Relaxed structures: Pnma Ni2Si(101) on P63/mmc Ru(10-10)

3 cells of Ni2Si(101) on 8 of Ru(10-10), with [10-1] along [0001]; the film is strained by −0.2% and −2.7% in the plane and +2.1% along its normal. The learned potential PET-MAD placed the film on the substrate, for up to three pairs of terminations. DFT then relaxed up to 6 Å on each side of the interface, with the rest of the substrate held and the rest of the film rigid, and the same atoms of each slab alone.

The interface (72 Ni, 80 Ru and 36 Si atoms), relaxed in r2SCAN+rVV10:
188
Lattice="0 8.5338 0 -10.7966 0 0 0 0 35.84" pbc="T T F"
Ru -8.097 3.196 6.708
Ru -5.397 3.196 6.708
Ru -2.698 3.196 6.708
Ru 0.001 3.196 6.708
Ru -8.097 7.463 6.708
Ru -5.397 7.463 6.708
Ru -2.698 7.463 6.708
Ru 0.001 7.463 6.708
Ru -9.445 1.063 7.37
Ru -6.746 1.063 7.37
Ru -4.047 1.063 7.37
Ru -1.348 1.063 7.37
Ru -9.445 5.33 7.37
Ru -6.746 5.33 7.37
Ru -4.047 5.33 7.37
Ru -1.348 5.33 7.37
Ru -9.448 3.199 8.894
Ru -6.749 3.199 8.894
Ru -4.05 3.199 8.894
Ru -1.35 3.199 8.894
Ru -9.448 7.466 8.894
Ru -6.749 7.466 8.894
Ru -4.05 7.466 8.894
Ru -1.35 7.466 8.894
Ru -8.098 1.065 9.663
Ru -5.399 1.065 9.663
Ru -2.699 1.065 9.663
Ru 0 1.065 9.663
Ru -8.098 5.332 9.663
Ru -5.399 5.332 9.663
Ru -2.699 5.332 9.663
Ru 0 5.332 9.663
Ru -8.098 3.2 11.248
Ru -5.399 3.2 11.248
Ru -2.7 3.2 11.248
Ru -0.001 3.2 11.248
Ru -8.098 7.466 11.248
Ru -5.399 7.466 11.248
Ru -2.7 7.466 11.248
Ru -0.001 7.466 11.248
Ru -9.448 1.067 12.004
Ru -6.749 1.061 12.014
Ru -4.049 1.054 12.016
Ru -1.349 1.062 12.014
Ru -9.448 5.321 12.001
Ru -6.755 5.336 12
Ru -4.049 5.349 11.993
Ru -1.343 5.336 12
Ru -4.049 3.209 13.547
Ru -9.447 3.179 13.62
Ru -6.739 3.192 13.58
Ru -1.359 3.192 13.58
Ru -9.447 7.459 13.587
Ru -6.761 7.473 13.607
Ru -4.049 7.479 13.629
Ru -1.337 7.472 13.607
Ru -5.39 1.062 14.349
Ru -2.707 1.063 14.349
Ru -10.794 5.332 14.346
Ru -8.101 5.332 14.345
Ru -5.395 5.346 14.294
Ru -2.703 5.346 14.294
Ru -8.093 1.057 14.37
Ru -0.005 1.057 14.37
Ru -5.386 3.236 15.765
Ru -2.712 3.236 15.766
Ru -10.788 3.169 15.905
Ru -8.106 3.169 15.904
Ru -10.778 7.431 15.891
Ru -8.116 7.431 15.891
Ru -5.418 7.466 15.916
Ru -2.68 7.466 15.915
Ru -9.447 5.22 16.625
Ru -6.736 5.263 16.565
Ru -1.362 5.262 16.565
Ru -4.049 5.357 16.619
Ru -9.447 1.049 16.677
Ru -6.749 1.113 16.68
Ru -1.348 1.112 16.679
Ru -4.049 1.181 16.776
Si -4.046 7.655 18.016
Ni -9.444 3.169 18.141
Ni -5.858 3.186 18.124
Ni -2.23 3.187 18.124
Si -7.575 7.985 18.214
Si -0.514 7.988 18.215
Ni -5.87 6.502 18.485
Ni -2.219 6.505 18.485
Ni -9.443 6.769 18.49
Ni -7.677 4.7 18.745
Ni -0.412 4.703 18.744
Si -7.625 2.07 18.861
Si -0.464 2.068 18.86
Ni -4.044 4.645 18.86
Ni -5.643 0.555 19.021
Ni -2.448 0.556 19.021
Si -4.044 2.289 19.126
Ni -9.442 0.632 19.154
Si -9.443 4.982 20.041
Si -5.882 4.894 20.096
Si -2.206 4.895 20.096
Ni -7.634 6.704 20.282
Ni -4.045 6.715 20.284
Ni -0.455 6.704 20.283
Ni -5.88 2.638 20.642
Ni -2.208 2.639 20.642
Ni -9.442 2.654 20.637
Ni -7.59 0.73 20.737
Ni -0.498 0.73 20.736
Ni -4.045 0.774 20.866
Si -9.442 7.914 21.049
Si -5.824 7.914 21.043
Si -2.265 7.914 21.043
Ni -7.677 4.336 21.337
Ni -4.044 4.309 21.342
Ni -0.411 4.336 21.337
Ni -5.847 5.944 22.144
Ni -2.241 5.945 22.144
Ni -9.443 5.952 22.15
Si -7.654 2.327 22.346
Si -0.434 2.326 22.345
Si -4.044 2.358 22.442
Ni -9.442 0.994 22.637
Ni -5.849 1.004 22.657
Ni -2.239 1.004 22.657
Ni -7.642 7.601 22.721
Ni -4.044 7.582 22.743
Ni -0.446 7.601 22.721
Ni -9.442 3.56 23.105
Ni -5.864 3.575 23.096
Ni -2.223 3.575 23.096
Si -7.646 5.314 23.385
Si -4.044 5.305 23.38
Si -0.443 5.314 23.385
Si -9.442 7.808 24.161
Si -5.843 7.808 24.161
Si -2.244 7.808 24.161
Ni -7.643 0.971 24.401
Ni -4.044 0.971 24.401
Ni -0.445 0.971 24.401
Ni -9.443 5.472 24.776
Ni -5.845 5.472 24.776
Ni -2.246 5.472 24.776
Ni -7.643 3.583 24.869
Ni -4.044 3.583 24.869
Ni -0.445 3.583 24.869
Si -9.441 2.215 25.07
Si -5.843 2.215 25.07
Si -2.244 2.215 25.07
Ni -7.643 7.14 25.373
Ni -4.044 7.14 25.373
Ni -0.445 7.14 25.373
Ni -9.441 0.256 26.209
Ni -5.843 0.256 26.209
Ni -2.244 0.256 26.209
Si -7.642 5.148 26.574
Si -4.043 5.148 26.574
Si -0.444 5.148 26.574
Ni -9.442 3.786 26.726
Ni -5.843 3.786 26.726
Ni -2.244 3.786 26.726
Ni -7.642 1.913 26.772
Ni -4.043 1.913 26.772
Ni -0.444 1.913 26.772
Ni -9.442 6.455 27.04
Ni -5.843 6.455 27.04
Ni -2.244 6.455 27.04
Si -7.641 8.142 27.506
Si -4.042 8.142 27.506
Si -0.443 8.142 27.506
Si -9.44 2.168 28.409
Si -5.841 2.168 28.409
Si -2.242 2.168 28.409
Ni -7.642 3.709 28.519
Ni -4.043 3.709 28.519
Ni -0.444 3.709 28.519
Ni -7.642 6.248 28.787
Ni -4.043 6.248 28.787
Ni -0.444 6.248 28.787
Ni -9.439 8.081 28.872
Ni -5.841 8.081 28.872
Ni -2.242 8.081 28.872
Si -9.441 4.997 28.979
Si -5.842 4.997 28.979
Si -2.243 4.997 28.979
Ni -7.641 1.167 29.184
Ni -4.042 1.167 29.184
Ni -0.443 1.167 29.184

The strained slab of Pnma Ni2Si(101) alone (72 Ni and 36 Si atoms), relaxed in r2SCAN+rVV10:
108
Lattice="0 8.5338 0 -10.7966 0 0 0 0 24" pbc="T T F"
Ni -9.444 3.326 6.527
Ni -5.84 3.326 6.527
Ni -2.243 3.326 6.528
Si -7.641 8.028 6.712
Si -4.043 8.032 6.713
Si -0.443 8.032 6.713
Ni -7.642 4.933 6.863
Ni -4.041 4.936 6.861
Ni -0.445 4.937 6.861
Ni -9.441 6.774 6.908
Ni -5.841 6.773 6.908
Ni -2.243 6.775 6.91
Ni -9.439 0.751 7.228
Ni -5.844 0.751 7.228
Ni -2.243 0.751 7.229
Si -7.642 2.34 7.29
Si -4.042 2.33 7.283
Si -0.444 2.329 7.283
Si -9.443 4.878 8.222
Si -5.841 4.878 8.222
Si -2.243 4.878 8.222
Ni -7.641 6.612 8.653
Ni -4.043 6.612 8.653
Ni -0.444 6.612 8.653
Ni -9.443 2.595 8.942
Ni -5.841 2.595 8.942
Ni -2.243 2.595 8.942
Ni -7.641 0.71 8.977
Ni -4.043 0.709 8.978
Ni -0.443 0.709 8.978
Si -9.441 7.884 9.207
Si -5.843 7.884 9.207
Si -2.243 7.884 9.207
Ni -7.642 4.267 9.536
Ni -4.042 4.269 9.538
Ni -0.444 4.269 9.538
Ni -9.441 5.89 10.362
Ni -5.842 5.89 10.362
Ni -2.243 5.89 10.363
Si -7.641 2.284 10.623
Si -4.042 2.284 10.623
Si -0.444 2.284 10.623
Ni -9.441 0.923 10.873
Ni -5.842 0.923 10.873
Ni -2.243 0.923 10.873
Ni -7.641 7.548 10.975
Ni -4.043 7.549 10.975
Ni -0.444 7.549 10.975
Ni -9.441 3.512 11.346
Ni -5.842 3.512 11.346
Ni -2.243 3.512 11.346
Si -7.642 5.248 11.594
Si -4.043 5.249 11.595
Si -0.444 5.25 11.595
Si -9.441 7.753 12.397
Si -5.842 7.753 12.397
Si -2.243 7.753 12.397
Ni -7.641 0.916 12.637
Ni -4.043 0.916 12.637
Ni -0.444 0.916 12.637
Ni -9.442 5.417 13.012
Ni -5.843 5.417 13.012
Ni -2.244 5.417 13.012
Ni -7.641 3.528 13.105
Ni -4.042 3.528 13.105
Ni -0.443 3.528 13.105
Si -9.44 2.16 13.306
Si -5.841 2.16 13.306
Si -2.242 2.16 13.306
Ni -7.642 7.085 13.609
Ni -4.043 7.085 13.609
Ni -0.444 7.085 13.609
Ni -9.44 0.201 14.445
Ni -5.841 0.201 14.445
Ni -2.242 0.201 14.445
Si -7.64 5.093 14.81
Si -4.041 5.093 14.81
Si -0.443 5.093 14.81
Ni -7.641 1.858 15.008
Ni -4.042 1.858 15.008
Ni -0.443 1.858 15.008
Ni -9.44 3.731 14.962
Ni -5.841 3.731 14.962
Ni -2.243 3.731 14.962
Ni -9.441 6.4 15.276
Ni -5.842 6.4 15.276
Ni -2.243 6.4 15.276
Si -7.64 8.087 15.742
Si -4.041 8.087 15.742
Si -0.442 8.087 15.742
Si -9.439 2.113 16.645
Si -5.84 2.113 16.645
Si -2.241 2.113 16.645
Ni -7.641 3.654 16.755
Ni -4.042 3.654 16.755
Ni -0.443 3.654 16.755
Ni -7.641 6.193 17.023
Ni -4.042 6.193 17.023
Ni -0.443 6.193 17.023
Ni -9.438 8.026 17.108
Ni -5.839 8.026 17.108
Ni -2.24 8.026 17.108
Si -9.44 4.941 17.215
Si -5.841 4.941 17.215
Si -2.242 4.941 17.215
Ni -7.639 1.112 17.42
Ni -4.041 1.112 17.42
Ni -0.442 1.112 17.42

The interface (72 Ni, 80 Ru and 36 Si atoms), relaxed in r2SCAN+rVV10:
188
Lattice="0 8.5338 0 -10.7966 0 0 0 0 35.84" pbc="T T F"
Ru -8.097 3.196 6.63
Ru -5.397 3.196 6.63
Ru -2.698 3.196 6.63
Ru 0.001 3.196 6.63
Ru -8.097 7.463 6.63
Ru -5.397 7.463 6.63
Ru -2.698 7.463 6.63
Ru 0.001 7.463 6.63
Ru -9.445 1.063 7.291
Ru -6.746 1.063 7.291
Ru -4.047 1.063 7.291
Ru -1.348 1.063 7.291
Ru -9.445 5.33 7.291
Ru -6.746 5.33 7.291
Ru -4.047 5.33 7.291
Ru -1.348 5.33 7.291
Ru -9.448 3.199 8.815
Ru -6.749 3.199 8.815
Ru -4.05 3.199 8.815
Ru -1.35 3.199 8.815
Ru -9.448 7.466 8.815
Ru -6.749 7.466 8.815
Ru -4.05 7.466 8.815
Ru -1.35 7.466 8.815
Ru -8.098 1.065 9.584
Ru -5.399 1.065 9.584
Ru -2.699 1.065 9.584
Ru 0 1.065 9.584
Ru -8.098 5.332 9.584
Ru -5.399 5.332 9.584
Ru -2.699 5.332 9.584
Ru 0 5.332 9.584
Ru -8.098 3.2 11.169
Ru -5.399 3.2 11.169
Ru -2.7 3.2 11.169
Ru -0.001 3.2 11.169
Ru -8.098 7.466 11.169
Ru -5.399 7.466 11.169
Ru -2.7 7.466 11.169
Ru -0.001 7.466 11.169
Ru -9.448 1.063 11.921
Ru -6.739 1.063 11.927
Ru -4.049 1.063 11.913
Ru -1.36 1.063 11.927
Ru -9.448 5.331 11.926
Ru -6.746 5.336 11.927
Ru -4.049 5.338 11.914
Ru -1.352 5.336 11.927
Ru -9.447 3.212 13.519
Ru -6.743 3.198 13.51
Ru -4.049 3.185 13.514
Ru -1.356 3.198 13.51
Ru -9.448 7.455 13.529
Ru -6.748 7.465 13.53
Ru -4.049 7.482 13.539
Ru -1.349 7.465 13.53
Ru -10.781 1.072 14.231
Ru -8.114 1.071 14.231
Ru -10.788 5.335 14.217
Ru -8.106 5.335 14.218
Ru -5.386 5.331 14.243
Ru -2.711 5.332 14.243
Ru -5.4 1.072 14.267
Ru -2.698 1.072 14.267
Ru -8.069 3.241 15.787
Ru -5.375 3.192 15.817
Ru -2.723 3.192 15.817
Ru -0.029 3.241 15.787
Ru -10.772 7.422 15.838
Ru -8.122 7.422 15.838
Ru -5.371 7.495 15.833
Ru -2.727 7.495 15.833
Ru -9.447 1.049 16.443
Ru -6.795 1.003 16.459
Ru -1.303 1.003 16.458
Ru -6.722 5.37 16.462
Ru -4.049 5.35 16.488
Ru -1.376 5.37 16.462
Ru -4.049 1.047 16.734
Ru -9.447 5.336 16.703
Si -9.446 2.882 17.84
Si -5.875 2.255 18.146
Si -2.22 2.256 18.146
Ni -4.048 3.601 18.176
Ni -4.048 7.149 18.164
Ni -7.559 4.012 18.338
Ni -0.536 4.012 18.338
Ni -7.644 6.548 18.443
Ni -0.452 6.548 18.442
Ni -9.446 8.205 18.437
Si -5.585 5.38 18.602
Si -2.51 5.381 18.602
Ni -5.946 8.493 18.581
Ni -2.149 8.493 18.58
Ni -7.871 1.617 19.022
Ni -0.224 1.617 19.022
Si -9.446 5.291 19.051
Ni -4.048 1.53 19.367
Ni -9.446 3.297 20.092
Ni -5.83 3.41 20.085
Ni -2.264 3.41 20.085
Si -7.669 8.162 20.087
Si -0.425 8.162 20.087
Si -4.047 8.059 20.253
Ni -4.047 5.07 20.425
Ni -5.889 6.786 20.411
Ni -2.205 6.786 20.411
Ni -7.673 4.959 20.642
Ni -0.421 4.959 20.642
Ni -9.445 6.89 20.584
Ni -9.446 0.874 20.986
Ni -5.899 0.867 20.992
Ni -2.196 0.868 20.991
Si -7.639 2.553 21.158
Si -0.455 2.554 21.158
Si -4.047 2.718 21.28
Si -9.445 5.121 22.044
Si -5.823 5.139 21.993
Si -2.271 5.139 21.993
Ni -4.047 6.842 22.234
Ni -7.62 6.879 22.257
Ni -0.474 6.879 22.257
Ni -4.047 0.941 22.719
Ni -9.445 2.85 22.66
Ni -5.871 2.856 22.654
Ni -2.223 2.856 22.654
Ni -7.653 0.939 22.751
Ni -0.441 0.939 22.751
Si -9.445 8.082 22.937
Si -5.838 8.098 22.948
Si -2.256 8.098 22.947
Ni -7.636 4.503 23.267
Ni -4.047 4.485 23.257
Ni -0.458 4.503 23.267
Ni -9.445 6.107 24.106
Ni -5.846 6.107 24.106
Ni -2.248 6.107 24.106
Si -7.646 2.51 24.402
Si -4.047 2.51 24.402
Si -0.448 2.51 24.402
Ni -9.445 1.151 24.582
Ni -5.846 1.151 24.582
Ni -2.247 1.151 24.582
Ni -7.647 7.769 24.625
Ni -4.048 7.769 24.625
Ni -0.45 7.769 24.625
Ni -9.447 3.734 25.074
Ni -5.848 3.734 25.074
Ni -2.249 3.734 25.074
Si -7.646 5.472 25.343
Si -4.047 5.472 25.343
Si -0.448 5.472 25.343
Si -9.445 7.903 26.028
Si -5.846 7.903 26.028
Si -2.248 7.903 26.028
Ni -7.644 1.114 26.316
Ni -4.046 1.114 26.316
Ni -0.447 1.114 26.316
Ni -9.446 5.594 26.751
Ni -5.847 5.594 26.751
Ni -2.248 5.594 26.751
Ni -7.645 3.762 26.861
Ni -4.046 3.762 26.861
Ni -0.448 3.762 26.861
Si -9.444 2.408 27.178
Si -5.845 2.408 27.178
Si -2.246 2.408 27.178
Ni -7.646 7.23 27.228
Ni -4.048 7.23 27.228
Ni -0.449 7.23 27.228
Ni -9.445 0.364 28.091
Ni -5.846 0.364 28.091
Ni -2.247 0.364 28.091
Si -7.642 5.323 28.635
Si -4.043 5.323 28.635
Si -0.444 5.323 28.635
Ni -7.646 2.027 28.659
Ni -4.047 2.027 28.659
Ni -0.448 2.027 28.659
Ni -9.441 4.028 28.722
Ni -5.842 4.028 28.722
Ni -2.243 4.028 28.722
Ni -9.444 6.676 29.017
Ni -5.845 6.676 29.017
Ni -2.246 6.676 29.017
Si -7.644 8.291 29.3
Si -4.045 8.291 29.3
Si -0.446 8.291 29.3

The strained slab of Pnma Ni2Si(101) alone (72 Ni and 36 Si atoms), relaxed in r2SCAN+rVV10:
108
Lattice="0 8.5338 0 -10.7966 0 0 0 0 25.6" pbc="T T F"
Si -9.444 2.223 7.166
Si -5.845 2.222 7.166
Si -2.246 2.222 7.166
Ni -7.644 3.84 7.394
Ni -4.045 3.84 7.394
Ni -0.447 3.84 7.394
Si -9.444 5.183 7.708
Si -5.845 5.184 7.71
Si -2.246 5.184 7.71
Ni -7.644 6.468 7.668
Ni -4.045 6.468 7.668
Ni -0.447 6.468 7.668
Ni -9.444 8.528 7.759
Ni -5.845 8.528 7.759
Ni -2.246 8.528 7.759
Ni -7.644 1.636 8.382
Ni -4.045 1.636 8.382
Ni -0.446 1.636 8.382
Ni -9.444 3.299 9.216
Ni -5.845 3.299 9.217
Ni -2.246 3.299 9.217
Si -7.644 8.092 9.191
Si -4.045 8.092 9.192
Si -0.446 8.092 9.191
Ni -9.444 6.713 9.494
Ni -5.845 6.714 9.495
Ni -2.246 6.714 9.495
Ni -7.644 4.91 9.703
Ni -4.045 4.91 9.702
Ni -0.447 4.91 9.703
Ni -9.443 0.837 10.163
Ni -5.845 0.837 10.163
Ni -2.246 0.837 10.163
Si -7.644 2.614 10.413
Si -4.045 2.614 10.413
Si -0.446 2.614 10.413
Si -9.444 5.13 11.126
Si -5.845 5.13 11.126
Si -2.246 5.13 11.126
Ni -7.645 6.883 11.301
Ni -4.045 6.883 11.302
Ni -0.446 6.883 11.301
Ni -9.443 2.836 11.823
Ni -5.845 2.836 11.823
Ni -2.246 2.836 11.823
Ni -7.644 0.909 11.898
Ni -4.045 0.909 11.898
Ni -0.446 0.909 11.898
Si -9.444 8.056 12.09
Si -5.845 8.056 12.09
Si -2.246 8.056 12.09
Ni -7.644 4.488 12.376
Ni -4.045 4.488 12.376
Ni -0.446 4.488 12.376
Ni -9.444 6.075 13.239
Ni -5.845 6.075 13.239
Ni -2.246 6.075 13.239
Si -7.644 2.477 13.536
Si -4.045 2.477 13.536
Si -0.446 2.477 13.536
Ni -9.443 1.119 13.716
Ni -5.844 1.119 13.716
Ni -2.245 1.119 13.716
Ni -7.646 7.737 13.758
Ni -4.047 7.737 13.758
Ni -0.448 7.737 13.758
Ni -9.445 3.701 14.207
Ni -5.846 3.701 14.207
Ni -2.247 3.701 14.207
Si -7.644 5.44 14.476
Si -4.045 5.44 14.476
Si -0.446 5.44 14.476
Si -9.444 7.87 15.162
Si -5.845 7.87 15.162
Si -2.246 7.87 15.162
Ni -7.643 1.082 15.45
Ni -4.044 1.082 15.45
Ni -0.445 1.082 15.45
Ni -9.444 5.562 15.884
Ni -5.846 5.562 15.884
Ni -2.247 5.562 15.884
Ni -7.644 3.73 15.995
Ni -4.045 3.73 15.995
Ni -0.446 3.73 15.995
Si -9.443 2.375 16.311
Si -5.844 2.375 16.311
Si -2.245 2.375 16.311
Ni -7.645 7.198 16.362
Ni -4.046 7.198 16.362
Ni -0.447 7.198 16.362
Ni -9.443 0.332 17.224
Ni -5.844 0.332 17.224
Ni -2.245 0.332 17.224
Ni -7.644 1.994 17.792
Ni -4.045 1.994 17.792
Ni -0.446 1.994 17.792
Si -7.64 5.29 17.768
Si -4.041 5.29 17.768
Si -0.442 5.29 17.768
Ni -9.439 3.996 17.856
Ni -5.84 3.996 17.856
Ni -2.242 3.996 17.856
Ni -9.442 6.644 18.15
Ni -5.843 6.644 18.15
Ni -2.244 6.644 18.15
Si -7.643 8.259 18.433
Si -4.044 8.259 18.433
Si -0.445 8.259 18.433

The interface (72 Ni, 80 Ru and 36 Si atoms), relaxed in r2SCAN+rVV10:
188
Lattice="0 8.5338 0 -10.7966 0 0 0 0 36" pbc="T T F"
Ru -8.097 3.196 6.508
Ru -5.397 3.196 6.508
Ru -2.698 3.196 6.508
Ru 0.001 3.196 6.508
Ru -8.097 7.463 6.508
Ru -5.397 7.463 6.508
Ru -2.698 7.463 6.508
Ru 0.001 7.463 6.508
Ru -9.445 1.063 7.17
Ru -6.746 1.063 7.17
Ru -4.047 1.063 7.17
Ru -1.348 1.063 7.17
Ru -9.445 5.33 7.17
Ru -6.746 5.33 7.17
Ru -4.047 5.33 7.17
Ru -1.348 5.33 7.17
Ru -9.448 3.199 8.694
Ru -6.749 3.199 8.694
Ru -4.05 3.199 8.694
Ru -1.35 3.199 8.694
Ru -9.448 7.466 8.694
Ru -6.749 7.466 8.694
Ru -4.05 7.466 8.694
Ru -1.35 7.466 8.694
Ru -8.098 1.065 9.463
Ru -5.399 1.065 9.463
Ru -2.699 1.065 9.463
Ru 0 1.065 9.463
Ru -8.098 5.332 9.463
Ru -5.399 5.332 9.463
Ru -2.699 5.332 9.463
Ru 0 5.332 9.463
Ru -8.098 3.2 11.048
Ru -5.399 3.2 11.048
Ru -2.7 3.2 11.048
Ru -0.001 3.2 11.048
Ru -8.098 7.466 11.048
Ru -5.399 7.466 11.048
Ru -2.7 7.466 11.048
Ru -0.001 7.466 11.048
Ru -9.447 1.077 11.787
Ru -6.754 1.069 11.795
Ru -4.049 1.065 11.801
Ru -1.345 1.069 11.794
Ru -9.448 5.328 11.819
Ru -6.755 5.332 11.825
Ru -4.049 5.33 11.82
Ru -1.344 5.332 11.825
Ru -9.448 3.224 13.438
Ru -6.758 3.205 13.402
Ru -4.049 3.203 13.401
Ru -1.341 3.205 13.402
Ru -9.447 7.462 13.36
Ru -6.758 7.454 13.39
Ru -4.049 7.451 13.4
Ru -1.341 7.454 13.39
Ru -10.781 1.084 14.104
Ru -8.114 1.084 14.105
Ru -5.4 1.076 14.099
Ru -2.698 1.076 14.099
Ru -5.392 5.324 14.119
Ru -2.707 5.324 14.119
Ru -10.795 5.334 14.184
Ru -8.1 5.334 14.184
Ru -10.749 7.476 15.615
Ru -8.146 7.476 15.616
Ru -5.434 3.228 15.674
Ru -2.664 3.228 15.673
Ru -5.358 7.397 15.689
Ru -2.74 7.397 15.689
Ru -10.793 3.246 15.769
Ru -8.102 3.246 15.769
Ru -6.743 0.926 16.303
Ru -1.355 0.926 16.303
Ru -4.049 0.983 16.314
Ru -9.447 1.113 16.413
Ru -6.767 5.431 16.481
Ru -1.33 5.432 16.481
Ru -4.049 5.299 16.583
Ru -9.448 5.407 16.654
Si -4.047 2.901 17.691
Ni -4.047 7.573 18.034
Si -7.616 2.032 18.126
Si -0.478 2.029 18.127
Ni -7.544 7.528 18.062
Ni -0.548 7.527 18.062
Ni -9.446 3.343 18.25
Ni -6.011 3.745 18.247
Ni -2.081 3.742 18.246
Ni -5.493 1.223 18.465
Ni -2.601 1.222 18.465
Ni -9.444 0.687 18.71
Si -7.758 5.201 18.666
Si -0.337 5.201 18.666
Si -4.046 5.31 18.891
Si -9.445 7.132 19.341
Si -5.787 7.53 19.538
Si -2.305 7.53 19.537
Ni -7.464 0.633 19.983
Ni -0.628 0.633 19.983
Ni -4.046 3.221 20.076
Ni -4.047 0.519 20.167
Ni -7.616 3.268 20.197
Ni -0.477 3.267 20.197
Ni -9.445 5.039 20.255
Ni -5.853 5.143 20.28
Ni -2.239 5.143 20.279
Si -9.444 1.964 20.577
Si -5.806 1.92 20.663
Si -2.287 1.919 20.662
Ni -7.632 6.779 20.679
Ni -0.46 6.779 20.679
Ni -4.046 6.768 20.836
Ni -9.445 8.389 21.423
Ni -5.856 8.418 21.766
Ni -2.237 8.418 21.766
Si -7.649 4.843 21.934
Si -4.046 4.774 21.885
Si -0.444 4.843 21.934
Ni -9.444 3.493 22.222
Ni -5.861 3.5 22.226
Ni -2.232 3.5 22.226
Ni -7.679 1.548 22.29
Ni -0.413 1.548 22.29
Ni -4.046 1.599 22.321
Ni -9.444 6.083 22.648
Ni -5.838 6.046 22.668
Ni -2.254 6.046 22.668
Si -7.699 7.748 22.838
Si -0.394 7.748 22.837
Si -4.046 7.791 22.932
Si -9.444 1.748 23.714
Si -5.845 1.748 23.714
Si -2.247 1.748 23.714
Ni -7.645 3.468 23.972
Ni -4.046 3.468 23.972
Ni -0.447 3.468 23.972
Ni -7.645 6.093 24.435
Ni -4.046 6.093 24.435
Ni -0.447 6.093 24.435
Ni -9.446 7.973 24.353
Ni -5.847 7.973 24.353
Ni -2.248 7.973 24.353
Si -9.444 4.716 24.601
Si -5.845 4.716 24.601
Si -2.246 4.716 24.601
Ni -7.645 1.108 24.973
Ni -4.046 1.108 24.973
Ni -0.447 1.108 24.973
Ni -9.444 2.743 25.78
Ni -5.845 2.743 25.78
Ni -2.246 2.743 25.78
Si -7.643 7.638 26.153
Si -4.045 7.638 26.153
Si -0.446 7.638 26.153
Ni -7.645 4.402 26.273
Ni -4.046 4.402 26.273
Ni -0.447 4.402 26.273
Ni -9.444 6.258 26.314
Ni -5.845 6.258 26.314
Ni -2.246 6.258 26.314
Ni -9.444 0.404 26.654
Ni -5.845 0.404 26.654
Ni -2.246 0.404 26.654
Si -7.643 2.136 27.128
Si -4.044 2.136 27.128
Si -0.445 2.136 27.128
Si -9.442 4.331 27.698
Si -5.843 4.331 27.698
Si -2.244 4.331 27.698
Ni -7.645 6.177 28.079
Ni -4.046 6.177 28.079
Ni -0.447 6.177 28.079
Ni -7.644 0.223 28.367
Ni -4.045 0.223 28.367
Ni -0.446 0.223 28.367
Ni -9.442 2.071 28.492
Ni -5.843 2.071 28.492
Ni -2.244 2.071 28.492
Si -9.444 7.487 28.618
Si -5.845 7.487 28.618
Si -2.246 7.487 28.618
Ni -7.643 3.77 28.9
Ni -4.044 3.77 28.9
Ni -0.445 3.77 28.9
Ni -9.445 5.432 29.569
Ni -5.846 5.432 29.569
Ni -2.247 5.432 29.569

The strained slab of Pnma Ni2Si(101) alone (72 Ni and 36 Si atoms), relaxed in r2SCAN+rVV10:
108
Lattice="0 8.5338 0 -10.7966 0 0 0 0 25.6" pbc="T T F"
Si -7.643 2.019 6.988
Si -4.044 2.019 6.988
Si -0.445 2.019 6.988
Ni -9.442 0.728 7.194
Ni -5.843 0.728 7.194
Ni -2.244 0.728 7.194
Ni -7.642 7.013 7.366
Ni -4.043 7.013 7.366
Ni -0.445 7.013 7.366
Ni -9.442 3.268 7.499
Ni -5.843 3.268 7.499
Ni -2.244 3.268 7.499
Si -7.643 4.794 7.531
Si -4.044 4.794 7.531
Si -0.445 4.794 7.531
Si -9.442 7.458 8.605
Si -5.843 7.458 8.605
Si -2.244 7.458 8.605
Ni -7.643 0.54 8.888
Ni -4.044 0.54 8.888
Ni -0.445 0.54 8.888
Ni -9.442 5.173 9.092
Ni -5.843 5.173 9.092
Ni -2.244 5.173 9.092
Ni -7.642 3.198 9.24
Ni -4.043 3.198 9.24
Ni -0.445 3.198 9.24
Si -9.442 1.834 9.453
Si -5.843 1.834 9.453
Si -2.244 1.834 9.453
Ni -7.642 6.784 9.913
Ni -4.044 6.784 9.913
Ni -0.445 6.784 9.913
Ni -9.442 8.434 10.695
Ni -5.843 8.434 10.695
Ni -2.244 8.434 10.695
Si -7.642 4.774 10.87
Si -4.043 4.774 10.87
Si -0.444 4.774 10.87
Ni -9.442 3.428 11.117
Ni -5.843 3.428 11.117
Ni -2.244 3.428 11.117
Ni -7.642 1.554 11.226
Ni -4.043 1.554 11.226
Ni -0.444 1.554 11.226
Ni -9.441 6.011 11.612
Ni -5.843 6.011 11.612
Ni -2.244 6.011 11.612
Si -7.643 7.796 11.919
Si -4.044 7.796 11.919
Si -0.445 7.796 11.919
Si -9.441 1.695 12.657
Si -5.843 1.695 12.657
Si -2.244 1.695 12.657
Ni -7.642 3.414 12.915
Ni -4.043 3.414 12.915
Ni -0.444 3.414 12.915
Ni -9.443 7.919 13.296
Ni -5.844 7.919 13.296
Ni -2.245 7.919 13.296
Ni -7.642 6.04 13.378
Ni -4.043 6.04 13.378
Ni -0.444 6.04 13.378
Si -9.441 4.662 13.544
Si -5.842 4.662 13.544
Si -2.243 4.662 13.544
Ni -7.642 1.055 13.915
Ni -4.043 1.055 13.915
Ni -0.444 1.055 13.915
Ni -9.441 2.689 14.723
Ni -5.842 2.689 14.723
Ni -2.243 2.689 14.723
Si -7.641 7.584 15.096
Si -4.042 7.584 15.096
Si -0.443 7.584 15.096
Ni -7.642 4.349 15.216
Ni -4.043 4.349 15.216
Ni -0.444 4.349 15.216
Ni -9.441 6.204 15.257
Ni -5.842 6.204 15.257
Ni -2.243 6.204 15.257
Ni -9.441 0.35 15.597
Ni -5.842 0.35 15.597
Ni -2.243 0.35 15.597
Si -7.64 2.082 16.071
Si -4.041 2.082 16.071
Si -0.442 2.082 16.071
Si -9.439 4.277 16.64
Si -5.84 4.277 16.64
Si -2.241 4.277 16.64
Ni -7.642 6.123 17.022
Ni -4.043 6.123 17.022
Ni -0.444 6.123 17.022
Ni -7.641 0.169 17.31
Ni -4.042 0.169 17.31
Ni -0.443 0.169 17.31
Ni -9.439 2.017 17.435
Ni -5.84 2.017 17.435
Ni -2.241 2.017 17.435
Si -9.441 7.434 17.561
Si -5.842 7.434 17.561
Si -2.243 7.434 17.561
Ni -7.64 3.716 17.843
Ni -4.041 3.716 17.843
Ni -0.442 3.716 17.843
Ni -9.442 5.378 18.512
Ni -5.843 5.378 18.512
Ni -2.244 5.378 18.512
